Relaxed surfaces of Tl2PdSnSe4 (I4/mcm)

Miller indices refer to the conventional cell with roughly a = 7.9 Å, c = 14.0 Å. A slab's termination, or an adsorbate's site, needn't be the most stable one. Unless it was free, the lattice is the bulk crystal's, which may come from another functional.

A (110) slab (4 Pd, 16 Se, 4 Sn and 8 Tl atoms), relaxed in r2SCAN with the first 8 atoms held:
32
Lattice="8.9983 0 0 -1.8894 8.7977 0 0 0 25.7109" pbc="T T F"
Se 6.667 5.519 11.844
Se 3.996 7.678 11.844
Tl 0 0 12.855
Tl 6.276 2.199 12.855
Tl 3.554 4.399 12.855
Tl 0.833 6.598 12.855
Se 3.113 1.12 13.866
Se 0.442 3.279 13.866
Tl 3.629 4.491 7.671
Tl 7.035 8.706 7.671
Se 6.646 5.536 8.198
Se 4.017 7.66 8.198
Sn 8.039 4.411 9.995
Pd 5.332 6.598 10.029
Sn 2.625 8.786 9.995
Se 8.305 1.878 10.085
Se 4.248 2.521 10.085
Se 1.573 4.683 10.085
Se 0.092 8.514 10.085
Pd 1.777 2.199 10.152
Sn 4.494 0.004 15.672
Pd 1.777 2.199 15.683
Sn -0.94 4.395 15.672
Se 7.024 0.296 15.76
Se 5.529 4.103 15.76
Se 2.85 6.267 15.76
Pd 5.332 6.598 15.828
Se -1.185 6.93 15.76
Se 3.126 1.11 17.489
Se 0.429 3.289 17.489
Tl 6.276 2.199 18.18
Tl 0.833 6.598 18.18

A (110) slab (4 Pd, 16 Se, 4 Sn and 8 Tl atoms), relaxed in r2SCAN with the first 8 atoms held:
32
Lattice="8.9983 0 0 -1.8894 8.7977 0 0 0 25.7109" pbc="T T F"
Se 6.667 5.519 11.844
Se 3.996 7.678 11.844
Tl 0 0 12.855
Tl 6.276 2.199 12.855
Tl 3.554 4.399 12.855
Tl 0.833 6.598 12.855
Se 3.113 1.12 13.866
Se 0.442 3.279 13.866
Tl 6.431 2.051 7.578
Tl 3.547 4.71 7.657
Se 6.655 5.527 8.205
Se 4.048 7.733 8.223
Se 8.297 1.912 10.017
Pd 1.778 2.183 10.018
Se 4.273 2.447 10.009
Sn -0.931 4.46 10.007
Pd 5.347 6.614 10.031
Se 0.009 8.498 9.957
Sn 2.513 8.676 10.027
Se 1.609 4.678 10.085
Se 7.053 0.279 15.625
Sn 4.513 0.061 15.703
Pd 1.793 2.215 15.68
Sn 7.957 4.277 15.684
Se 2.853 6.31 15.694
Pd 5.333 6.582 15.693
Se -1.17 6.846 15.702
Se 5.453 4.099 15.754
Se 3.101 1.128 17.506
Se 0.494 3.335 17.488
Tl -0.007 0.311 18.054
Tl 0.987 6.45 18.133

A (110) slab (4 Pd, 16 Se, 4 Sn and 8 Tl atoms), relaxed in r2SCAN with the first 8 atoms held:
32
Lattice="8.9983 0 0 -1.8894 8.7977 0 0 0 24.6998" pbc="T T F"
Se 6.667 5.519 11.844
Se 3.996 7.678 11.844
Tl 0 0 12.855
Tl 6.276 2.199 12.855
Tl 3.554 4.399 12.855
Tl 0.833 6.598 12.855
Se 3.113 1.12 13.866
Se 0.442 3.279 13.866
Tl 6.276 2.199 7.452
Tl 3.704 4.584 7.454
Tl 0.833 6.598 7.452
Tl 6.959 8.613 7.454
Se 6.685 5.505 8.143
Se 3.978 7.692 8.143
Pd 1.777 2.199 9.635
Se 8.268 1.869 9.78
Se 4.285 2.529 9.78
Se 1.573 4.72 9.78
Se 0.092 8.476 9.78
Pd 5.332 6.598 10.005
Sn 8.043 4.407 10.06
Sn 2.62 8.789 10.06
Pd 5.332 6.598 15.275
Se 7.026 0.288 15.438
Se 5.527 4.111 15.438
Se 2.859 6.267 15.438
Se -1.194 6.93 15.438
Pd 1.777 2.199 15.661
Sn 8.049 4.402 15.707
Sn 2.614 8.794 15.707
Se 3.083 1.144 17.432
Se 0.471 3.255 17.432

A (100) slab (6 Pd, 24 Se, 6 Sn and 12 Tl atoms), relaxed in r2SCAN:
48
Lattice="7.998 0 0 0 13.9978 0 0 0 24.9672" pbc="T T F"
Se 1.214 1.682 7.233
Se 6.784 5.317 7.233
Se 6.784 8.681 7.233
Se 1.214 12.316 7.233
Tl 3.62 0 8.538
Pd 7.943 0 8.547
Sn 0 3.499 8.509
Pd 0.055 6.999 8.547
Tl 4.378 6.999 8.538
Sn 0 10.498 8.509
Tl 3.999 3.499 8.602
Tl 3.999 10.498 8.602
Se 6.646 1.752 9.796
Se 1.352 5.247 9.796
Se 1.352 8.751 9.796
Se 6.646 12.246 9.796
Se 2.713 1.718 11.2
Se 5.285 5.281 11.2
Se 5.285 8.717 11.2
Se 2.713 12.28 11.2
Tl 0 0 12.484
Pd 3.999 0 12.484
Tl 0 3.499 12.484
Sn 3.999 3.499 12.484
Tl 0 6.999 12.484
Pd 3.999 6.999 12.484
Tl 0 10.498 12.484
Sn 3.999 10.498 12.484
Se 5.285 1.718 13.768
Se 2.713 5.281 13.768
Se 2.713 8.717 13.768
Se 5.285 12.28 13.768
Se 1.352 1.752 15.171
Se 6.646 5.247 15.171
Se 6.646 8.751 15.171
Se 1.352 12.246 15.171
Pd 0.055 0 16.42
Tl 4.378 0 16.429
Tl 3.999 3.499 16.365
Tl 3.62 6.999 16.429
Pd 7.943 6.999 16.42
Tl 3.999 10.498 16.365
Sn 0 3.499 16.459
Sn 0 10.498 16.459
Se 6.784 1.682 17.735
Se 1.214 5.317 17.735
Se 1.214 8.681 17.735
Se 6.784 12.316 17.735
